Relaxed crystal structures

Be2ZnAs2 (P-4m2), relaxed in r2SCAN:
{"group": "P-4m2", "cell": {"a": 3.79, "c": 5.819}, "sites": [["Be", "1a", 0, 0, 0], ["Be", "1b", 0.5, 0.5, 0], ["Zn", "1d", 0, 0, 0.5], ["As", "2g", 0, 0.5, 0.2248]]}

Be3As2 (P-4m2), relaxed in r2SCAN:
{"group": "P-4m2", "cell": {"a": 3.695, "c": 5.383}, "sites": [["Be", "1a", 0, 0, 0], ["Be", "1b", 0.5, 0.5, 0], ["Be", "1d", 0, 0, 0.5], ["As", "2g", 0, 0.5, 0.2514]]}

BeAs (I4/mmm), relaxed in r2SCAN:
{"group": "I4/mmm", "cell": {"a": 3.888, "c": 9.502}, "sites": [["Be", "4d", 0, 0.5, 0.25], ["As", "4e", 0, 0, 0.3742]]}

BeAs (Cmcm), relaxed in r2SCAN:
{"group": "Cmcm", "cell": {"a": 5.679, "b": 5.29, "c": 9.458}, "sites": [["Be", "8e", 0.2129, 0, 0], ["As", "8f", 0, 0.2987, 0.1222]]}

SnAs2 (Pnma), relaxed in r2SCAN:
{"group": "Pnma", "cell": {"a": 14.973, "b": 3.961, "c": 5.452}, "sites": [["Sn", "4c", 0.1775, 0.25, 0.1864], ["As", "4c", 0.1594, 0.75, 0.4997], ["As", "4c", 0.0359, 0.25, 0.8855]]}

SnAs3 (Pnnm), relaxed in r2SCAN:
{"group": "Pnnm", "cell": {"a": 5.502, "b": 21.075, "c": 3.865}, "sites": [["Sn", "4g", 0.2019, 0.1988, 0], ["As", "4g", 0.0175, 0.3144, 0], ["As", "4g", 0.9119, 0.0969, 0], ["As", "4g", 0.6415, 0.4546, 0]]}

Be2SnAs6 (C2/m), relaxed in r2SCAN:
{"group": "C2/m", "cell": {"a": 28.472, "b": 3.862, "c": 7.553, "beta": 106.17}, "sites": [["Be", "4i", 0.5673, 0, 0.1952], ["Be", "4i", 0.574, 0, 0.6976], ["Sn", "4i", 0.1706, 0, 0.1556], ["As", "4i", 0.027, 0, 0.1585], ["As", "4i", 0.0311, 0, 0.6525], ["As", "4i", 0.6135, 0, 0.0008], ["As", "4i", 0.6147, 0, 0.4834], ["As", "4i", 0.1728, 0, 0.515], ["As", "4i", 0.2603, 0, 0.1137]]}

Sn2As5 (C2/m), relaxed in r2SCAN:
{"group": "C2/m", "cell": {"a": 36.049, "b": 3.909, "c": 5.469, "beta": 91.12}, "sites": [["Sn", "4i", 0.6157, 0, 0.8033], ["Sn", "4i", 0.1759, 0, 0.3111], ["As", "4i", 0.0262, 0, 0.8592], ["As", "4i", 0.5565, 0, 0.0906], ["As", "4i", 0.1082, 0, 0.4871], ["As", "4i", 0.6834, 0, 0.9969], ["As", "4i", 0.2352, 0, 0.6145]]}

Be4SnAs11 (C2/m), relaxed in r2SCAN:
{"group": "C2/m", "cell": {"a": 47.061, "b": 3.825, "c": 7.571, "beta": 91.52}, "sites": [["Be", "4i", 0.1277, 0, 0.4844], ["Be", "4i", 0.1241, 0, 0.9813], ["Be", "4i", 0.2085, 0, 0.745], ["Be", "4i", 0.2085, 0, 0.2413], ["Sn", "4i", 0.567, 0, 0.6137], ["As", "4i", 0.0245, 0, 0.9444], ["As", "4i", 0.5142, 0, 0.7326], ["As", "4i", 0.567, 0, 0.2565], ["As", "4i", 0.1001, 0, 0.7188], ["As", "4i", 0.1012, 0, 0.2371], ["As", "4i", 0.6513, 0, 0.4835], ["As", "4i", 0.6494, 0, 0.9836], ["As", "4i", 0.684, 0, 0.7424], ["As", "4i", 0.684, 0, 0.236], ["As", "4i", 0.2332, 0, 0.4972], ["As", "4i", 0.2334, 0, 0.9973]]}

Sn2As5 (C2/m), relaxed in r2SCAN:
{"group": "C2/m", "cell": {"a": 37.998, "b": 3.9, "c": 5.181, "beta": 90.81}, "sites": [["Sn", "4i", 0.6122, 0, 0.8524], ["Sn", "4i", 0.6775, 0, 0.1391], ["As", "4i", 0.0266, 0, 0.8674], ["As", "4i", 0.5532, 0, 0.1226], ["As", "4i", 0.1123, 0, 0.512], ["As", "4i", 0.1773, 0, 0.4796], ["As", "4i", 0.7368, 0, 0.8714]]}

SnAs2 (C2/m), relaxed in r2SCAN:
{"group": "C2/m", "cell": {"a": 15.947, "b": 3.951, "c": 5.155, "beta": 90.94}, "sites": [["Sn", "4i", 0.078, 0, 0.1445], ["As", "4i", 0.5775, 0, 0.4837], ["As", "4i", 0.2183, 0, 0.8728]]}

Sn2As5 (C2/m), relaxed in r2SCAN:
{"group": "C2/m", "cell": {"a": 14.809, "b": 3.848, "c": 15.489, "beta": 104.1}, "sites": [["Sn", "4i", 0.4917, 0, 0.1439], ["Sn", "4i", 0.1544, 0, 0.3197], ["As", "4i", 0.93, 0, 0.0306], ["As", "4i", 0.6736, 0, 0.2119], ["As", "4i", 0.4076, 0, 0.2768], ["As", "4i", 0.9912, 0, 0.3674], ["As", "4i", 0.2888, 0, 0.4688]]}

Sn2As5 (P-1), relaxed in r2SCAN:
{"group": "P-1", "cell": {"a": 4.501, "b": 9.706, "c": 8.766, "alpha": 67.51, "beta": 97.16, "gamma": 85.1}, "sites": [["Sn", "2i", 0.1628, 0.3277, 0.7823], ["Sn", "2i", 0.8735, 0.1782, 0.2217], ["As", "2i", 0.3653, 0.8974, 0.0837], ["As", "2i", 0.4895, 0.4672, 0.3776], ["As", "2i", 0.6309, 0.0391, 0.6658], ["As", "2i", 0.805, 0.6101, 0.9435], ["As", "2i", 0.1065, 0.753, 0.4942]]}
